Relaxed point defects in Ga8SbAs7 (R3m)

Each is one defect in a periodic cell, named by the atoms that it adds and removes. Nearby atoms may have rearranged, and its site needn't be the most stable one. Unless it was free, the lattice is the bulk crystal's, which may come from another functional.

One interstitial Ga atom (As49Ga57Sb7, charge +1), relaxed in r2SCAN:
113
Lattice="-2.0245 -10.5195 0 8.0979 -7.013 0 2.0245 1.1688 26.4728" pbc="T T T"
Ga 4.027 -14.045 0.02
Ga 2.049 -10.554 0.015
Ga -0.007 -7.024 0.027
Ga 2.03 -3.489 0.022
Ga 6.064 -8.176 1.091
Sb 4.065 -14.008 2.667
Sb 6.078 -10.568 2.696
Sb 2.017 -10.517 2.663
Sb 0.005 -7.002 2.676
Sb 4.006 -6.976 2.696
Sb 8.153 -6.972 2.708
Sb 2.041 -3.511 2.67
Ga 6.069 -15.158 3.749
Ga 0.022 -11.72 3.742
Ga 4.009 -11.689 3.744
Ga 1.998 -8.208 3.739
Ga 0.034 -4.682 3.745
Ga 4.071 -4.638 3.744
Ga 6.073 -8.175 3.848
As 6.08 -15.184 6.179
As 4.052 -11.683 6.175
As 2.028 -8.179 6.171
As 0.009 -4.669 6.174
As 4.057 -4.668 6.176
As 2.034 -1.167 6.176
As 6.077 -8.178 6.263
Ga 2.023 -12.862 6.986
Ga 6.07 -12.856 6.981
Ga -0.003 -9.356 6.976
Ga 4.026 -9.365 6.996
Ga 8.114 -9.364 6.995
Ga 2.025 -5.851 6.975
Ga 6.073 -5.828 6.996
As 2.027 -12.849 9.43
As 6.079 -12.848 9.425
As 0.004 -9.344 9.422
As 4.048 -9.348 9.436
As 8.109 -9.346 9.435
As 2.031 -5.84 9.421
As 6.079 -5.83 9.436
Ga 4.045 -14.021 10.225
Ga 2.015 -10.522 10.226
Ga 6.071 -10.522 10.223
Ga -0.004 -7.016 10.218
Ga 4.045 -7.016 10.221
Ga 8.096 -7.014 10.222
Ga 2.024 -3.514 10.226
As 4.054 -14.018 12.672
As 2.027 -10.515 12.672
As 6.078 -10.514 12.671
As 0.005 -7.008 12.667
As 4.053 -7.009 12.668
As 8.104 -7.007 12.669
As 2.031 -3.505 12.672
Ga 6.07 -15.197 13.464
Ga 4.045 -11.69 13.467
Ga 8.094 -11.694 13.465
Ga 2.02 -8.186 13.465
Ga 6.071 -8.184 13.465
Ga 4.046 -4.681 13.466
Ga 2.02 -1.175 13.466
As 6.079 -15.189 15.916
As 4.052 -11.683 15.919
As 8.101 -11.685 15.917
As 2.028 -8.178 15.917
As 6.077 -8.175 15.916
As 4.053 -4.672 15.918
As 2.028 -1.166 15.917
Ga 6.069 -12.862 16.714
Ga -0.005 -9.358 16.71
Ga 4.046 -9.354 16.711
Ga 8.091 -9.355 16.708
Ga 2.02 -5.85 16.713
Ga 6.071 -5.847 16.71
Ga 4.045 -2.344 16.712
As 6.079 -12.854 19.171
As 0.006 -9.35 19.165
As 4.052 -9.345 19.166
As 8.094 -9.344 19.161
As 2.027 -5.838 19.169
As 6.08 -5.837 19.164
As 4.052 -2.333 19.167
Ga 4.049 -7.014 19.947
Ga 8.093 -7.018 19.95
Ga 2.011 -3.504 19.943
Ga 8.094 -14.039 19.951
Ga 2.022 -10.525 19.956
Ga 6.066 -10.523 19.955
Ga 6.069 -3.512 19.953
As 8.105 -14.039 22.41
As 2.036 -10.516 22.417
As 6.078 -10.524 22.417
As 4.062 -7.003 22.403
As 8.102 -7.013 22.41
As 2.015 -3.496 22.397
As 6.073 -3.506 22.414
Ga 4.046 -11.7 23.205
Ga 8.095 -11.713 23.176
Ga 2.04 -8.185 23.185
Ga 6.073 -8.191 23.198
Ga 4.023 -4.672 23.171
Ga 8.089 -4.688 23.194
Ga 2.024 -1.17 23.194
As 8.101 -11.775 25.631
As 2.129 -8.153 25.643
As 3.953 -4.617 25.625
As 4.06 -11.698 25.669
As 6.072 -8.187 25.676
As 8.081 -4.669 25.669
As 2.049 -1.151 25.669
Ga 8.111 -9.49 26.445
Ga 0.111 -9.275 26.45
Ga 5.926 -5.776 26.437

As in place of one Ga atom (As50Ga55Sb7, charge +2), relaxed in r2SCAN:
112
Lattice="-2.0245 -10.5195 0 8.0979 -7.013 0 2.0245 1.1688 26.4728" pbc="T T T"
Ga 4.042 -14.019 0.001
Ga -0.005 -7.016 0.002
Ga 2.03 -3.517 -0.001
Sb 1.972 -10.506 2.648
Sb 4.086 -13.991 2.657
Sb 6.053 -10.569 2.667
Sb 0.007 -7.001 2.658
Sb 4.001 -6.975 2.662
Sb 8.17 -6.984 2.663
Sb 2.042 -3.55 2.655
As 6.068 -8.182 3.693
Ga 6.076 -15.177 3.756
Ga 0.003 -11.765 3.756
Ga 3.965 -11.669 3.757
Ga 1.999 -8.207 3.757
Ga 0.016 -4.681 3.755
Ga 4.098 -4.637 3.754
As 6.093 -15.177 6.176
As 4.048 -11.692 6.175
As 2.017 -8.17 6.176
As 6.075 -8.175 6.182
As 0.007 -4.681 6.175
As 4.046 -4.659 6.175
As 2.039 -1.162 6.177
Ga 2.02 -12.859 7.001
Ga 6.069 -12.853 6.993
Ga -0.005 -9.355 6.993
Ga 3.999 -9.378 6.979
Ga 2.025 -5.849 6.993
Ga 6.074 -5.792 6.968
Ga 0.039 -2.366 6.978
As 2.026 -12.852 9.432
As 6.073 -12.854 9.427
As 0.006 -9.345 9.426
As 4.064 -9.337 9.42
As 8.09 -9.339 9.419
As 6.08 -5.852 9.411
As 2.027 -5.837 9.428
Ga 4.041 -14.036 10.223
Ga 2.024 -10.521 10.224
Ga 6.069 -10.527 10.229
Ga -0.006 -7.016 10.228
Ga 4.043 -7.012 10.226
Ga 8.098 -7.014 10.228
Ga 2.017 -3.508 10.226
As 4.053 -14.026 12.667
As 2.035 -10.511 12.668
As 6.077 -10.513 12.671
As 0.005 -7.007 12.671
As 4.055 -7.007 12.669
As 8.101 -7.007 12.67
As 2.024 -3.497 12.67
Ga 6.069 -15.199 13.469
Ga 4.047 -11.695 13.468
Ga 8.094 -11.691 13.47
Ga 2.022 -8.185 13.469
Ga 6.07 -8.185 13.471
Ga 4.043 -4.679 13.466
Ga 2.023 -1.168 13.467
As 6.076 -15.19 15.92
As 4.053 -11.686 15.921
As 8.102 -11.683 15.921
As 2.03 -8.177 15.921
As 6.079 -8.176 15.921
As 4.05 -4.669 15.919
As 2.03 -1.161 15.919
Ga 6.07 -12.863 16.715
Ga -0.004 -9.353 16.714
Ga 4.047 -9.357 16.714
Ga 8.096 -9.354 16.714
Ga 2.019 -5.85 16.714
Ga 6.066 -5.847 16.713
Ga 4.043 -2.342 16.715
As 6.077 -12.852 19.173
As 0.005 -9.345 19.173
As 4.053 -9.348 19.172
As 8.104 -9.345 19.174
As 2.028 -5.839 19.173
As 6.075 -5.84 19.172
As 4.054 -2.332 19.174
Ga 8.094 -14.029 19.956
Ga 2.021 -10.523 19.959
Ga 6.07 -10.523 19.955
Ga 4.042 -7.019 19.955
Ga 8.094 -7.016 19.954
Ga 2.023 -3.512 19.956
Ga 6.07 -3.512 19.954
As 8.099 -14.015 22.424
As 2.027 -10.514 22.425
As 6.077 -10.516 22.421
As 4.05 -7.012 22.423
As 8.102 -7.01 22.421
As 2.036 -3.504 22.425
As 6.079 -3.501 22.42
Ga 4.044 -11.693 23.199
Ga 8.096 -11.684 23.202
Ga 2.012 -8.186 23.201
Ga 6.068 -8.187 23.191
Ga 4.053 -4.686 23.201
Ga 8.094 -4.681 23.193
Ga 2.021 -1.177 23.196
As 4.052 -11.684 25.673
As 8.104 -11.678 25.684
As 2.024 -8.173 25.681
As 6.063 -8.181 25.669
As 4.054 -4.674 25.681
As 8.104 -4.657 25.671
As 2.039 -1.171 25.674
Ga 8.091 -9.334 26.429
Ga 6.086 -5.857 26.426
Ga 10.104 -5.858 26.433
Ga 4.033 -9.362 26.466

As in place of one Ga atom (As50Ga55Sb7, charge +1, atomic moments summing to 0.5 μB), loosely relaxed in r2SCAN:
112
Lattice="-2.0245 -10.5195 0 8.0979 -7.013 0 2.0245 1.1688 26.4728" pbc="T T T"
Ga 4.043 -14.021 0.014
Ga 2.01 -10.527 0.013
Ga -0.008 -7.015 0.013
Ga 2.026 -3.517 0.013
Sb 6.066 -10.544 2.603
Sb 4.019 -6.987 2.595
Sb 8.147 -7 2.608
Sb 4.075 -13.987 2.67
Sb 1.979 -10.507 2.671
Sb -0.004 -6.999 2.673
Sb 2.047 -3.55 2.668
Ga 6.064 -15.207 3.735
Ga -0.019 -11.749 3.739
Ga 4.009 -11.649 3.739
Ga 2.021 -8.182 3.733
As 6.062 -8.182 3.706
Ga -0.007 -4.661 3.74
Ga 4.097 -4.674 3.736
As 6.079 -15.19 6.169
As 4.053 -11.677 6.171
As 2.03 -8.173 6.168
As 0.003 -4.668 6.172
As 4.058 -4.674 6.17
As 2.028 -1.167 6.172
As 6.079 -8.178 6.355
Ga 2.023 -12.863 6.974
Ga 6.068 -12.859 6.975
Ga -0.003 -9.355 6.973
Ga 4.015 -9.368 7.012
Ga 2.023 -5.848 6.975
Ga 6.074 -5.815 7.014
Ga 0.025 -2.36 7.015
As 2.028 -12.851 9.422
As 6.078 -12.849 9.422
As 4.044 -9.35 9.448
As 0.003 -9.344 9.421
As 2.029 -5.839 9.423
As 6.079 -5.827 9.449
As 8.112 -9.35 9.45
Ga 4.044 -14.017 10.232
Ga 2.01 -10.526 10.233
Ga 6.07 -10.525 10.228
Ga -0.005 -7.016 10.222
Ga 4.043 -7.015 10.225
Ga 8.097 -7.014 10.226
Ga 2.031 -3.514 10.234
As 4.053 -14.016 12.678
As 2.024 -10.517 12.678
As 6.078 -10.514 12.675
As 0.005 -7.008 12.67
As 4.053 -7.008 12.672
As 8.104 -7.006 12.673
As 2.033 -3.505 12.679
Ga 6.069 -15.197 13.468
Ga 4.045 -11.689 13.473
Ga 8.095 -11.693 13.469
Ga 2.02 -8.186 13.468
Ga 6.071 -8.184 13.468
Ga 4.048 -4.681 13.472
Ga 2.019 -1.175 13.473
As 6.078 -15.189 15.92
As 4.053 -11.682 15.924
As 8.102 -11.684 15.921
As 2.029 -8.177 15.92
As 6.079 -8.176 15.92
As 4.054 -4.671 15.923
As 2.028 -1.164 15.923
Ga 6.07 -12.862 16.715
Ga -0.004 -9.355 16.715
Ga 4.046 -9.353 16.715
Ga 8.093 -9.355 16.715
Ga 2.02 -5.849 16.714
Ga 6.07 -5.848 16.715
Ga 4.045 -2.342 16.716
As 6.078 -12.853 19.17
As 0.006 -9.347 19.171
As 4.052 -9.345 19.17
As 8.1 -9.345 19.17
As 2.028 -5.839 19.168
As 6.08 -5.839 19.17
As 4.053 -2.332 19.171
Ga 8.094 -14.032 19.955
Ga 2.023 -10.524 19.962
Ga 6.068 -10.524 19.957
Ga 4.044 -7.015 19.953
Ga 8.095 -7.017 19.959
Ga 2.018 -3.51 19.954
Ga 6.07 -3.51 19.958
As 8.101 -14.023 22.413
As 2.031 -10.513 22.421
As 6.076 -10.52 22.416
As 4.053 -7.006 22.411
As 8.102 -7.01 22.42
As 2.027 -3.502 22.411
As 6.076 -3.5 22.418
Ga 4.044 -11.693 23.212
Ga 8.094 -11.696 23.198
Ga 2.023 -8.182 23.2
Ga 6.065 -8.19 23.192
Ga 4.041 -4.679 23.198
Ga 8.093 -4.679 23.197
Ga 2.025 -1.176 23.197
As 4.051 -11.683 25.681
As 8.102 -11.688 25.665
As 2.036 -8.167 25.667
As 6.062 -8.182 25.658
As 4.039 -4.667 25.664
As 8.104 -4.657 25.664
As 2.04 -1.17 25.663
Ga 8.091 -9.346 26.412
Ga 6.071 -5.849 26.408
Ga 2.019 1.162 26.42

Sb in place of one Ga atom (As49Ga55Sb8, charge +1, atomic moments summing to 0.5 μB), relaxed in r2SCAN:
112
Lattice="-2.0245 -10.5195 0 8.0979 -7.013 0 2.0245 1.1688 26.4728" pbc="T T T"
Ga 4.041 -14.022 0.01
Ga 2.014 -10.529 0.004
Ga -0.005 -7.016 0.005
Ga 2.027 -3.512 0.006
Sb 3.915 -6.936 2.538
Sb 8.238 -6.928 2.541
Sb 6.077 -10.656 2.557
Sb 4.055 -14.019 2.67
Sb 2.029 -10.515 2.662
Sb 0.001 -7.005 2.67
Sb 2.03 -3.501 2.664
Ga 6.064 -15.18 3.738
Ga 0.011 -11.706 3.733
Ga 4.023 -11.691 3.741
Ga 2.004 -8.203 3.733
Ga 0.026 -4.678 3.739
Ga 4.055 -4.659 3.733
Sb 6.069 -8.167 3.751
As 6.075 -15.195 6.173
As 4.055 -11.678 6.175
As 2.031 -8.174 6.17
As 0 -4.667 6.174
As 4.051 -4.678 6.17
As 2.026 -1.162 6.17
As 6.076 -8.183 6.534
Ga 2.02 -12.864 6.974
Ga 6.067 -12.863 6.982
Ga -0.003 -9.354 6.981
Ga 2.017 -5.849 6.983
Ga 3.991 -9.383 7.056
Ga 6.068 -5.792 7.054
Ga 0.048 -2.371 7.055
As 2.025 -12.85 9.426
As 6.079 -12.85 9.427
As 0.002 -9.343 9.427
As 2.029 -5.84 9.429
As 4.032 -9.358 9.482
As 8.126 -9.356 9.482
As 6.075 -5.813 9.48
Ga 4.043 -14.005 10.248
Ga 6.072 -10.527 10.235
Ga -0.005 -7.016 10.226
Ga 4.04 -7.015 10.234
Ga 8.097 -7.012 10.233
Ga 2 -10.531 10.251
Ga 2.041 -3.521 10.254
As 4.053 -14.011 12.689
As 2.019 -10.52 12.69
As 6.078 -10.515 12.68
As 0.004 -7.007 12.673
As 4.051 -7.008 12.679
As 8.102 -7.006 12.678
As 2.038 -3.508 12.693
Ga 6.069 -15.196 13.469
Ga 4.044 -11.686 13.479
Ga 8.095 -11.694 13.471
Ga 2.018 -8.187 13.471
Ga 6.07 -8.185 13.469
Ga 4.051 -4.683 13.48
Ga 2.014 -1.177 13.479
As 6.08 -15.189 15.919
As 4.052 -11.681 15.926
As 8.101 -11.686 15.921
As 2.027 -8.177 15.921
As 6.078 -8.175 15.919
As 4.056 -4.672 15.927
As 2.025 -1.167 15.926
Ga 6.069 -12.862 16.715
Ga -0.004 -9.356 16.714
Ga 4.046 -9.353 16.714
Ga 8.089 -9.356 16.714
Ga 2.02 -5.85 16.713
Ga 6.073 -5.848 16.714
Ga 4.044 -2.342 16.716
As 6.078 -12.854 19.167
As 0.006 -9.348 19.167
As 4.053 -9.344 19.167
As 8.096 -9.345 19.166
As 2.028 -5.839 19.165
As 6.081 -5.838 19.166
As 4.051 -2.333 19.169
Ga 4.047 -7.013 19.947
Ga 2.014 -3.509 19.947
Ga 8.095 -14.033 19.951
Ga 2.023 -10.524 19.956
Ga 6.067 -10.526 19.952
Ga 8.096 -7.017 19.954
Ga 6.069 -3.51 19.952
As 8.105 -14.028 22.404
As 2.032 -10.516 22.413
As 6.076 -10.52 22.41
As 4.059 -7.003 22.4
As 8.102 -7.01 22.414
As 2.021 -3.5 22.4
As 6.075 -3.5 22.409
Ga 4.045 -11.695 23.201
Ga 8.093 -11.703 23.183
Ga 2.033 -8.182 23.182
Ga 6.067 -8.19 23.186
Ga 4.033 -4.673 23.18
Ga 8.093 -4.678 23.186
Ga 2.024 -1.176 23.189
As 8.102 -11.704 25.645
As 2.05 -8.163 25.642
As 6.065 -8.186 25.65
As 4.029 -4.657 25.64
As 8.099 -4.654 25.65
As 4.052 -11.683 25.67
As 2.041 -1.169 25.652
Ga 8.095 -9.361 26.38
Ga 0.004 -9.346 26.373
Ga 6.056 -5.844 26.369

Ga in place of one Sb atom (As49Ga57Sb6, charge -2), relaxed in r2SCAN:
112
Lattice="-2.0245 -10.5195 0 8.0979 -7.013 0 2.0245 1.1688 26.4728" pbc="T T T"
Ga 2.002 -3.507 0.049
Ga 4.036 -14.045 0.056
Ga 2.013 -10.507 0.06
Ga 6.089 -10.523 0.052
Ga -0.001 -7.033 0.057
Ga 4.059 -7.004 0.055
Ga 8.096 -7.018 0.266
Sb 4.093 -14.039 2.693
Sb 1.987 -10.549 2.695
Sb 6.066 -10.469 2.687
Sb 4.079 -7.057 2.688
Sb -0.046 -7.008 2.692
Ga 8.105 -7.008 2.671
Sb 2.054 -3.46 2.681
Ga 6.073 -15.401 3.628
Ga -0.187 -11.599 3.628
Ga 2.001 -8.186 3.642
Ga 6.252 -8.077 3.623
Ga 0.01 -4.656 3.639
Ga 4.052 -4.701 3.641
Ga 4.045 -11.691 3.665
As 6.078 -15.188 6.1
As 4.055 -11.685 6.126
As 2.022 -8.182 6.112
As 6.073 -8.18 6.098
As 0.005 -4.659 6.111
As 4.063 -4.677 6.111
As 2.035 -1.169 6.101
Ga 2.014 -12.865 6.906
Ga 6.077 -12.871 6.906
Ga -0.018 -9.366 6.908
Ga 4.049 -9.349 6.904
Ga 8.095 -9.338 6.909
Ga 6.084 -5.86 6.91
Ga 2.021 -5.849 6.894
As 2.032 -12.854 9.385
As 6.08 -12.849 9.386
As 0.005 -9.345 9.386
As 4.051 -9.347 9.383
As 8.101 -9.344 9.386
As 2.029 -5.837 9.376
As 6.077 -5.838 9.388
Ga 4.048 -14.029 10.184
Ga 2.02 -10.524 10.184
Ga 6.069 -10.523 10.183
Ga -0.002 -7.016 10.179
Ga 4.043 -7.018 10.178
Ga 8.093 -7.017 10.182
Ga 2.02 -3.51 10.178
As 0.004 -7.007 12.649
As 4.052 -7.008 12.648
As 2.03 -3.502 12.648
As 4.055 -14.021 12.653
As 2.029 -10.516 12.653
As 6.077 -10.513 12.652
As 8.103 -7.008 12.651
Ga 6.07 -15.2 13.46
Ga 4.046 -11.693 13.461
Ga 8.094 -11.692 13.459
Ga 2.02 -8.186 13.459
Ga 6.07 -8.185 13.46
Ga 4.045 -4.681 13.459
Ga 2.02 -1.174 13.46
As 6.079 -15.19 15.92
As 4.052 -11.685 15.921
As 8.102 -11.684 15.92
As 2.029 -8.18 15.919
As 6.077 -8.174 15.92
As 4.051 -4.672 15.919
As 2.027 -1.165 15.92
Ga 6.07 -12.862 16.736
Ga -0.004 -9.356 16.735
Ga 4.046 -9.356 16.733
Ga 8.091 -9.354 16.733
Ga 2.019 -5.852 16.733
Ga 6.068 -5.846 16.734
Ga 4.043 -2.344 16.734
As 6.076 -12.856 19.191
As 0.006 -9.347 19.189
As 4.055 -9.348 19.187
As 8.101 -9.345 19.187
As 2.031 -5.843 19.186
As 6.078 -5.838 19.187
As 4.048 -2.334 19.187
Ga 8.096 -14.031 20.011
Ga 2.023 -10.526 20.011
Ga 6.07 -10.526 20.008
Ga 4.048 -7.019 20.009
Ga 8.094 -7.016 20.009
Ga 2.016 -3.516 20.008
Ga 6.064 -3.511 20.009
As 8.1 -14.027 22.455
As 2.026 -10.513 22.455
As 6.077 -10.517 22.452
As 4.054 -7.012 22.453
As 8.106 -7.009 22.453
As 2.028 -3.504 22.452
As 6.079 -3.502 22.452
Ga 4.042 -11.692 23.269
Ga 8.093 -11.698 23.268
Ga 2.022 -8.185 23.286
Ga 6.073 -8.186 23.269
Ga 4.045 -4.682 23.267
Ga 8.092 -4.682 23.285
Ga 2.021 -1.178 23.282
As 4.05 -11.679 25.713
As 8.1 -11.688 25.711
As 2.002 -8.194 25.721
As 6.083 -8.174 25.713
As 4.051 -4.673 25.711
As 8.133 -4.687 25.721
As 2.029 -1.131 25.716

Ga in place of one Sb atom (As49Ga57Sb6, charge -1, atomic moments summing to 0.6 μB), relaxed in r2SCAN:
112
Lattice="-2.0245 -10.5195 0 8.0979 -7.013 0 2.0245 1.1688 26.4728" pbc="T T T"
Ga 4.044 -14.057 0.031
Ga 2.017 -10.521 0.034
Ga 6.085 -10.523 0.033
Ga -0.003 -7.043 0.03
Ga 4.055 -7.009 0.031
Ga 1.998 -3.505 0.031
Ga 8.095 -7.024 0.188
Ga 8.075 -7.049 2.594
Sb 4.123 -14.104 2.681
Sb 2.026 -10.573 2.681
Sb 6.071 -10.44 2.682
Sb -0.035 -7.042 2.678
Sb 4.047 -7.01 2.676
Sb 1.997 -3.412 2.681
Ga 6.122 -15.428 3.702
Ga 4.094 -11.721 3.681
Ga -0.159 -11.507 3.676
Ga 2.026 -8.198 3.672
Ga 6.214 -8.014 3.66
Ga -0.009 -4.661 3.676
Ga 4.027 -4.636 3.669
As 6.082 -15.202 6.144
As 4.059 -11.69 6.13
As 2.02 -8.183 6.13
As 6.068 -8.173 6.115
As 0.003 -4.662 6.13
As 4.052 -4.669 6.127
As 2.03 -1.158 6.126
Ga 2.017 -12.861 6.922
Ga 6.077 -12.867 6.925
Ga 4.047 -9.351 6.917
Ga 8.089 -9.336 6.923
Ga 2.02 -5.85 6.92
Ga 6.071 -5.858 6.933
Ga -0.007 -9.364 6.953
As 2.03 -12.85 9.391
As 6.079 -12.853 9.393
As 0.008 -9.345 9.412
As 4.051 -9.347 9.387
As 8.099 -9.343 9.39
As 2.028 -5.839 9.39
As 6.074 -5.837 9.399
Ga 4.044 -14.029 10.198
Ga 2.024 -10.525 10.203
Ga 6.068 -10.523 10.192
Ga -0.004 -7.015 10.199
Ga 4.043 -7.019 10.193
Ga 8.092 -7.017 10.197
Ga 2.02 -3.508 10.187
As 2.029 -3.503 12.65
As 4.054 -14.021 12.659
As 2.031 -10.517 12.662
As 6.077 -10.514 12.655
As 0.005 -7.006 12.659
As 4.051 -7.01 12.655
As 8.102 -7.009 12.658
Ga 6.069 -15.199 13.462
Ga 4.048 -11.693 13.466
Ga 8.095 -11.691 13.462
Ga 2.02 -8.188 13.463
Ga 6.069 -8.186 13.462
Ga 4.043 -4.681 13.46
Ga 2.02 -1.175 13.461
As 6.078 -15.19 15.92
As 4.053 -11.685 15.923
As 8.102 -11.684 15.919
As 2.029 -8.18 15.919
As 6.077 -8.176 15.918
As 4.05 -4.672 15.917
As 2.027 -1.165 15.918
Ga 6.07 -12.862 16.731
Ga -0.004 -9.356 16.729
Ga 4.047 -9.356 16.729
Ga 8.092 -9.355 16.727
Ga 2.019 -5.852 16.727
Ga 6.067 -5.847 16.726
Ga 4.042 -2.344 16.727
As 6.076 -12.855 19.187
As 0.006 -9.347 19.184
As 4.056 -9.347 19.184
As 8.1 -9.345 19.182
As 2.029 -5.844 19.181
As 6.077 -5.839 19.18
As 4.049 -2.335 19.181
Ga 8.095 -14.032 20
Ga 2.024 -10.526 19.996
Ga 6.071 -10.526 19.999
Ga 4.047 -7.017 19.996
Ga 8.093 -7.016 19.994
Ga 2.016 -3.516 19.992
Ga 6.064 -3.512 19.995
As 8.103 -14.026 22.449
As 2.029 -10.519 22.445
As 6.076 -10.517 22.449
As 4.054 -7.01 22.445
As 8.105 -7.011 22.442
As 2.027 -3.505 22.441
As 6.078 -3.505 22.444
Ga 4.044 -11.699 23.257
Ga 8.093 -11.696 23.254
Ga 2.025 -8.19 23.261
Ga 6.072 -8.185 23.254
Ga 4.042 -4.68 23.253
Ga 8.092 -4.684 23.259
Ga 2.02 -1.18 23.257
As 4.054 -11.691 25.709
As 8.102 -11.689 25.705
As 2.011 -8.2 25.703
As 6.081 -8.178 25.704
As 4.048 -4.672 25.707
As 8.126 -4.692 25.698
As 2.026 -1.139 25.694
